Relaxed structures from a DFT study of SiF3I adsorbed on Si-terminated IrSi(011) (axes b < a < c)

They can include metastable forms and reference structures, such as a clean host or a free molecule. Learned potentials proposed many of the starting structures, and made any amorphous part.

A slab (F3IIr48Si49), relaxed in rev-vdW-DF2 with the first 48 atoms held:
101
Lattice="13.176 0 0 -5.5698 11.9409 0 0 0 25" pbc="T T F"
Si 6.923 2.416 6
Si -0.296 2.818 6
Si 2.237 5.401 6
Si 8.194 5.803 6
Si -2.449 8.386 6
Si 3.507 8.788 6
Si 6.04 11.371 6
Si -1.179 11.774 6
Ir 0.398 0.6 6.788
Ir 4.62 2.107 6.788
Ir 8.888 3.585 6.788
Ir -0.066 5.092 6.788
Ir 4.201 6.571 6.788
Ir 8.423 8.078 6.788
Ir -0.485 9.556 6.788
Ir 3.737 11.063 6.788
Ir 6.696 0.194 7.05
Ir 10.963 1.672 7.05
Ir 2.009 3.179 7.05
Ir 6.277 4.657 7.05
Ir -2.677 6.164 7.05
Ir 1.59 7.643 7.05
Ir 5.812 9.15 7.05
Ir -3.096 10.628 7.05
Si 2.703 0.961 7.837
Si 8.66 1.364 7.837
Si 11.193 3.947 7.837
Si 3.973 4.349 7.837
Si 6.506 6.932 7.837
Si -0.713 7.334 7.837
Si 1.82 9.917 7.837
Si 7.777 10.319 7.837
Si 12.434 0.724 8.916
Si 5.215 1.126 8.916
Si 7.747 3.709 8.916
Si 0.528 4.111 8.916
Si 3.061 6.694 8.916
Si 9.018 7.096 8.916
Si -1.625 9.68 8.916
Si 4.331 10.082 8.916
Ir 10.131 0.415 9.704
Ir 1.222 1.894 9.704
Ir 5.444 3.401 9.704
Ir 9.712 4.879 9.704
Ir 0.758 6.386 9.704
Ir 5.025 7.864 9.704
Ir -3.929 9.371 9.704
Ir 0.339 10.849 9.704
Ir 7.526 1.506 9.913
Ir -1.375 2.98 9.911
Ir 2.837 4.489 9.912
Ir 7.111 5.96 9.905
Ir -1.847 7.477 9.909
Ir 2.427 8.95 9.912
Ir 6.644 10.457 9.916
Ir -2.258 11.936 9.914
Si 9.506 2.657 10.747
Si -1.17 5.262 10.748
Si 4.818 5.642 10.743
Si -4.553 11.611 10.749
Si 3.514 2.276 10.753
Si 7.328 8.232 10.776
Si 0.133 8.626 10.752
Si 2.632 11.23 10.752
Si 0.13 2.177 11.882
Si 6.156 2.529 11.882
Si 8.615 5.173 11.877
Si 1.469 5.516 11.883
Si 3.928 8.15 11.878
Si -3.218 8.502 11.885
Si -0.755 11.131 11.885
Si 5.274 11.481 11.882
Ir 6.869 0.319 12.602
Ir 10.997 1.881 12.595
Ir 2.182 3.306 12.606
Ir 6.312 4.872 12.589
Ir -2.498 6.292 12.597
Ir 1.626 7.854 12.601
Ir 5.987 9.274 12.614
Ir -3.06 10.84 12.603
Ir 4.221 1.38 12.821
Ir 8.391 2.92 12.812
Ir -0.465 4.364 12.818
Ir 3.704 5.898 12.81
Ir -0.981 8.887 12.819
Ir 3.335 10.334 12.821
Ir 7.508 11.877 12.815
Ir 8.03 7.355 12.876
Si 9.12 0.68 13.419
Si 1.884 1.093 13.417
Si 4.435 3.665 13.424
Si 10.377 4.072 13.399
Si -0.25 6.649 13.424
Si 5.67 7.065 13.4
Si 8.232 9.655 13.425
Si 0.999 10.046 13.42
I 8.777 6.376 16.002
F 5.511 6.497 16.577
F 6.432 4.105 16.673
Si 6.737 5.61 17.057
F 6.823 5.707 18.634

A slab (F3IIr48Si49), relaxed in rev-vdW-DF2 with the first 48 atoms held:
101
Lattice="13.176 0 0 -5.5698 11.9409 0 0 0 25" pbc="T T F"
Si 6.923 2.416 6
Si -0.296 2.818 6
Si 2.237 5.401 6
Si 8.194 5.803 6
Si -2.449 8.386 6
Si 3.507 8.788 6
Si 6.04 11.371 6
Si -1.179 11.774 6
Ir 0.398 0.6 6.788
Ir 4.62 2.107 6.788
Ir 8.888 3.585 6.788
Ir -0.066 5.092 6.788
Ir 4.201 6.571 6.788
Ir 8.423 8.078 6.788
Ir -0.485 9.556 6.788
Ir 3.737 11.063 6.788
Ir 6.696 0.194 7.05
Ir 10.963 1.672 7.05
Ir 2.009 3.179 7.05
Ir 6.277 4.657 7.05
Ir -2.677 6.164 7.05
Ir 1.59 7.643 7.05
Ir 5.812 9.15 7.05
Ir -3.096 10.628 7.05
Si 2.703 0.961 7.837
Si 8.66 1.364 7.837
Si 11.193 3.947 7.837
Si 3.973 4.349 7.837
Si 6.506 6.932 7.837
Si -0.713 7.334 7.837
Si 1.82 9.917 7.837
Si 7.777 10.319 7.837
Si 12.434 0.724 8.916
Si 5.215 1.126 8.916
Si 7.747 3.709 8.916
Si 0.528 4.111 8.916
Si 3.061 6.694 8.916
Si 9.018 7.096 8.916
Si -1.625 9.68 8.916
Si 4.331 10.082 8.916
Ir 10.131 0.415 9.704
Ir 1.222 1.894 9.704
Ir 5.444 3.401 9.704
Ir 9.712 4.879 9.704
Ir 0.758 6.386 9.704
Ir 5.025 7.864 9.704
Ir -3.929 9.371 9.704
Ir 0.339 10.849 9.704
Ir 7.526 1.506 9.908
Ir -1.376 2.979 9.912
Ir 2.84 4.487 9.915
Ir 7.115 5.965 9.912
Ir -1.847 7.477 9.914
Ir 2.428 8.95 9.911
Ir 6.641 10.461 9.912
Ir -2.261 11.931 9.909
Si 4.819 5.641 10.748
Si 0.133 8.627 10.748
Si 2.633 11.232 10.747
Si -4.554 11.612 10.745
Si 3.523 2.264 10.772
Si 9.506 2.655 10.751
Si -1.172 5.26 10.752
Si 7.318 8.246 10.751
Si 0.124 2.177 11.878
Si 6.155 2.528 11.884
Si 8.619 5.158 11.884
Si 1.47 5.509 11.882
Si 3.931 8.145 11.882
Si -3.217 8.498 11.883
Si -0.76 11.137 11.878
Si 5.272 11.484 11.882
Ir 6.873 0.318 12.591
Ir 10.998 1.882 12.602
Ir 2.182 3.301 12.613
Ir 6.311 4.869 12.593
Ir -2.506 6.288 12.603
Ir 1.623 7.85 12.596
Ir 5.984 9.273 12.602
Ir -3.061 10.838 12.598
Ir 8.391 2.914 12.817
Ir -0.469 4.362 12.819
Ir 3.704 5.903 12.815
Ir 8.022 7.348 12.818
Ir -0.983 8.887 12.815
Ir 3.336 10.333 12.816
Ir 7.505 11.865 12.811
Ir 4.226 1.382 12.863
Si 9.121 0.675 13.419
Si 1.865 1.093 13.405
Si 4.43 3.679 13.421
Si 10.371 4.074 13.421
Si -0.254 6.647 13.419
Si 5.686 7.06 13.417
Si 8.236 9.631 13.424
Si 1.003 10.042 13.404
I 4.535 0.173 16.073
F 6.412 2.911 16.187
F 7.781 0.767 16.539
Si 6.405 1.481 16.867
F 6.327 1.684 18.434

A slab (F3IIr48Si49), relaxed in rev-vdW-DF2 with the first 48 atoms held:
101
Lattice="13.176 0 0 -5.5698 11.9409 0 0 0 25" pbc="T T F"
Si 6.923 2.416 6
Si -0.296 2.818 6
Si 2.237 5.401 6
Si 8.194 5.803 6
Si -2.449 8.386 6
Si 3.507 8.788 6
Si 6.04 11.371 6
Si -1.179 11.774 6
Ir 0.398 0.6 6.788
Ir 4.62 2.107 6.788
Ir 8.888 3.585 6.788
Ir -0.066 5.092 6.788
Ir 4.201 6.571 6.788
Ir 8.423 8.078 6.788
Ir -0.485 9.556 6.788
Ir 3.737 11.063 6.788
Ir 6.696 0.194 7.05
Ir 10.963 1.672 7.05
Ir 2.009 3.179 7.05
Ir 6.277 4.657 7.05
Ir -2.677 6.164 7.05
Ir 1.59 7.643 7.05
Ir 5.812 9.15 7.05
Ir -3.096 10.628 7.05
Si 2.703 0.961 7.837
Si 8.66 1.364 7.837
Si 11.193 3.947 7.837
Si 3.973 4.349 7.837
Si 6.506 6.932 7.837
Si -0.713 7.334 7.837
Si 1.82 9.917 7.837
Si 7.777 10.319 7.837
Si 12.434 0.724 8.916
Si 5.215 1.126 8.916
Si 7.747 3.709 8.916
Si 0.528 4.111 8.916
Si 3.061 6.694 8.916
Si 9.018 7.096 8.916
Si -1.625 9.68 8.916
Si 4.331 10.082 8.916
Ir 10.131 0.415 9.704
Ir 1.222 1.894 9.704
Ir 5.444 3.401 9.704
Ir 9.712 4.879 9.704
Ir 0.758 6.386 9.704
Ir 5.025 7.864 9.704
Ir -3.929 9.371 9.704
Ir 0.339 10.849 9.704
Ir 7.526 1.505 9.913
Ir -1.376 2.978 9.913
Ir 2.839 4.491 9.91
Ir 7.115 5.965 9.909
Ir -1.848 7.476 9.913
Ir 2.428 8.949 9.912
Ir 6.642 10.461 9.913
Ir -2.26 11.932 9.911
Si 3.515 2.273 10.741
Si -1.174 5.26 10.75
Si 4.821 5.64 10.745
Si 7.317 8.245 10.75
Si 0.134 8.625 10.748
Si -4.553 11.609 10.75
Si 9.506 2.655 10.751
Si 2.631 11.23 10.75
Si 0.119 2.163 11.883
Si 6.157 2.519 11.884
Si 8.615 5.15 11.883
Si 1.463 5.504 11.882
Si 3.929 8.137 11.884
Si -3.219 8.491 11.884
Si -0.758 11.118 11.883
Si 5.27 11.476 11.884
Ir 6.862 0.308 12.602
Ir 10.993 1.873 12.6
Ir 2.174 3.289 12.586
Ir 6.308 4.86 12.59
Ir -2.51 6.279 12.602
Ir 1.623 7.842 12.594
Ir 5.979 9.263 12.602
Ir -3.064 10.829 12.6
Ir 4.214 1.368 12.806
Ir 8.388 2.906 12.818
Ir -0.473 4.353 12.815
Ir 3.698 5.889 12.807
Ir 8.018 7.339 12.814
Ir -0.982 8.875 12.815
Ir 3.331 10.324 12.815
Ir 7.505 11.861 12.814
Si 9.114 0.667 13.42
Si 1.878 1.081 13.415
Si 4.424 3.654 13.405
Si 10.367 4.066 13.421
Si -0.257 6.637 13.419
Si 5.68 7.046 13.419
Si 8.232 9.622 13.416
Si 0.996 10.034 13.419
F 1.798 5.305 16.074
F 1.303 2.791 16.39
I 4.536 3.52 16.717
Si 2.173 4.01 16.898
F 1.808 4.27 18.416

A slab (F3IIr48Si49), relaxed in rev-vdW-DF2 with the first 48 atoms held:
101
Lattice="13.176 0 0 -5.5698 11.9409 0 0 0 25" pbc="T T F"
Si 6.923 2.416 6
Si -0.296 2.818 6
Si 2.237 5.401 6
Si 8.194 5.803 6
Si -2.449 8.386 6
Si 3.507 8.788 6
Si 6.04 11.371 6
Si -1.179 11.774 6
Ir 0.398 0.6 6.788
Ir 4.62 2.107 6.788
Ir 8.888 3.585 6.788
Ir -0.066 5.092 6.788
Ir 4.201 6.571 6.788
Ir 8.423 8.078 6.788
Ir -0.485 9.556 6.788
Ir 3.737 11.063 6.788
Ir 6.696 0.194 7.05
Ir 10.963 1.672 7.05
Ir 2.009 3.179 7.05
Ir 6.277 4.657 7.05
Ir -2.677 6.164 7.05
Ir 1.59 7.643 7.05
Ir 5.812 9.15 7.05
Ir -3.096 10.628 7.05
Si 2.703 0.961 7.837
Si 8.66 1.364 7.837
Si 11.193 3.947 7.837
Si 3.973 4.349 7.837
Si 6.506 6.932 7.837
Si -0.713 7.334 7.837
Si 1.82 9.917 7.837
Si 7.777 10.319 7.837
Si 12.434 0.724 8.916
Si 5.215 1.126 8.916
Si 7.747 3.709 8.916
Si 0.528 4.111 8.916
Si 3.061 6.694 8.916
Si 9.018 7.096 8.916
Si -1.625 9.68 8.916
Si 4.331 10.082 8.916
Ir 10.131 0.415 9.704
Ir 1.222 1.894 9.704
Ir 5.444 3.401 9.704
Ir 9.712 4.879 9.704
Ir 0.758 6.386 9.704
Ir 5.025 7.864 9.704
Ir -3.929 9.371 9.704
Ir 0.339 10.849 9.704
Ir 7.525 1.505 9.912
Ir -1.378 2.976 9.909
Ir 2.84 4.492 9.908
Ir 7.113 5.965 9.912
Ir -1.846 7.472 9.915
Ir 2.429 8.95 9.912
Ir 6.643 10.462 9.914
Ir -2.258 11.935 9.911
Si 3.516 2.276 10.747
Si 9.505 2.656 10.745
Si 0.132 8.626 10.748
Si -4.553 11.612 10.748
Si -1.164 5.249 10.772
Si 4.82 5.64 10.751
Si 7.318 8.246 10.752
Si 2.631 11.231 10.751
Si 0.123 2.182 11.878
Si 6.156 2.528 11.882
Si 8.613 5.162 11.878
Si 1.468 5.513 11.884
Si 3.932 8.143 11.883
Si -3.217 8.494 11.882
Si -0.755 11.13 11.882
Si 5.272 11.483 11.883
Ir 6.867 0.317 12.602
Ir 10.998 1.883 12.599
Ir 2.186 3.303 12.591
Ir 6.311 4.867 12.602
Ir -2.505 6.286 12.613
Ir 1.625 7.854 12.593
Ir 5.984 9.273 12.603
Ir -3.063 10.835 12.595
Ir 4.22 1.377 12.816
Ir 8.389 2.91 12.811
Ir 3.704 5.899 12.817
Ir 8.02 7.347 12.819
Ir -0.982 8.888 12.815
Ir 3.336 10.333 12.818
Ir 7.507 11.873 12.814
Ir -0.461 4.367 12.864
Si 9.119 0.675 13.424
Si 1.886 1.086 13.404
Si 4.434 3.66 13.419
Si 10.354 4.078 13.405
Si -0.257 6.664 13.421
Si 5.684 7.059 13.421
Si 8.235 9.632 13.419
Si 0.999 10.045 13.417
I -0.151 3.17 16.07
F 1.751 5.892 16.186
F 3.1 3.735 16.54
Si 1.73 4.462 16.866
F 1.652 4.665 18.433

A slab (F3IIr48Si49), relaxed in rev-vdW-DF2 with the first 48 atoms held:
101
Lattice="13.176 0 0 -5.5698 11.9409 0 0 0 25" pbc="T T F"
Si 6.923 2.416 6
Si -0.296 2.818 6
Si 2.237 5.401 6
Si 8.194 5.803 6
Si -2.449 8.386 6
Si 3.507 8.788 6
Si 6.04 11.371 6
Si -1.179 11.774 6
Ir 0.398 0.6 6.788
Ir 4.62 2.107 6.788
Ir 8.888 3.585 6.788
Ir -0.066 5.092 6.788
Ir 4.201 6.571 6.788
Ir 8.423 8.078 6.788
Ir -0.485 9.556 6.788
Ir 3.737 11.063 6.788
Ir 6.696 0.194 7.05
Ir 10.963 1.672 7.05
Ir 2.009 3.179 7.05
Ir 6.277 4.657 7.05
Ir -2.677 6.164 7.05
Ir 1.59 7.643 7.05
Ir 5.812 9.15 7.05
Ir -3.096 10.628 7.05
Si 2.703 0.961 7.837
Si 8.66 1.364 7.837
Si 11.193 3.947 7.837
Si 3.973 4.349 7.837
Si 6.506 6.932 7.837
Si -0.713 7.334 7.837
Si 1.82 9.917 7.837
Si 7.777 10.319 7.837
Si 12.434 0.724 8.916
Si 5.215 1.126 8.916
Si 7.747 3.709 8.916
Si 0.528 4.111 8.916
Si 3.061 6.694 8.916
Si 9.018 7.096 8.916
Si -1.625 9.68 8.916
Si 4.331 10.082 8.916
Ir 10.131 0.415 9.704
Ir 1.222 1.894 9.704
Ir 5.444 3.401 9.704
Ir 9.712 4.879 9.704
Ir 0.758 6.386 9.704
Ir 5.025 7.864 9.704
Ir -3.929 9.371 9.704
Ir 0.339 10.849 9.704
Ir 7.524 1.502 9.91
Ir -1.379 2.978 9.916
Ir 2.84 4.491 9.912
Ir 7.115 5.965 9.909
Ir -1.846 7.477 9.912
Ir 2.428 8.948 9.912
Ir 6.643 10.46 9.912
Ir -2.258 11.935 9.914
Si 3.517 2.275 10.748
Si -1.169 5.259 10.748
Si 4.821 5.641 10.747
Si 2.634 11.229 10.745
Si 9.494 2.657 10.772
Si 7.319 8.245 10.751
Si 0.135 8.625 10.751
Si -4.552 11.61 10.752
Si 0.127 2.168 11.882
Si 6.169 2.527 11.878
Si 8.62 5.154 11.884
Si 1.474 5.513 11.882
Si 3.934 8.14 11.882
Si -3.213 8.499 11.884
Si -0.753 11.125 11.883
Si 5.282 11.481 11.878
Ir 6.871 0.315 12.598
Ir 11 1.88 12.613
Ir 2.183 3.297 12.596
Ir 6.314 4.87 12.591
Ir -2.5 6.286 12.593
Ir 1.629 7.85 12.602
Ir 5.987 9.27 12.602
Ir -3.057 10.835 12.603
Ir 4.225 1.374 12.815
Ir -0.461 4.36 12.815
Ir 3.709 5.899 12.816
Ir 8.025 7.343 12.817
Ir -0.977 8.883 12.819
Ir 3.336 10.325 12.811
Ir 7.513 11.867 12.819
Ir 8.397 2.921 12.863
Si 9.133 0.66 13.404
Si 1.887 1.087 13.419
Si 4.432 3.661 13.405
Si 10.393 4.077 13.42
Si -0.25 6.644 13.417
Si 5.688 7.059 13.419
Si 8.239 9.628 13.421
Si 1.002 10.043 13.424
I 7.17 2.685 16.075
F 8.886 5.526 16.183
F 6.368 5.886 16.544
Si 7.588 4.929 16.867
F 7.811 4.942 18.434
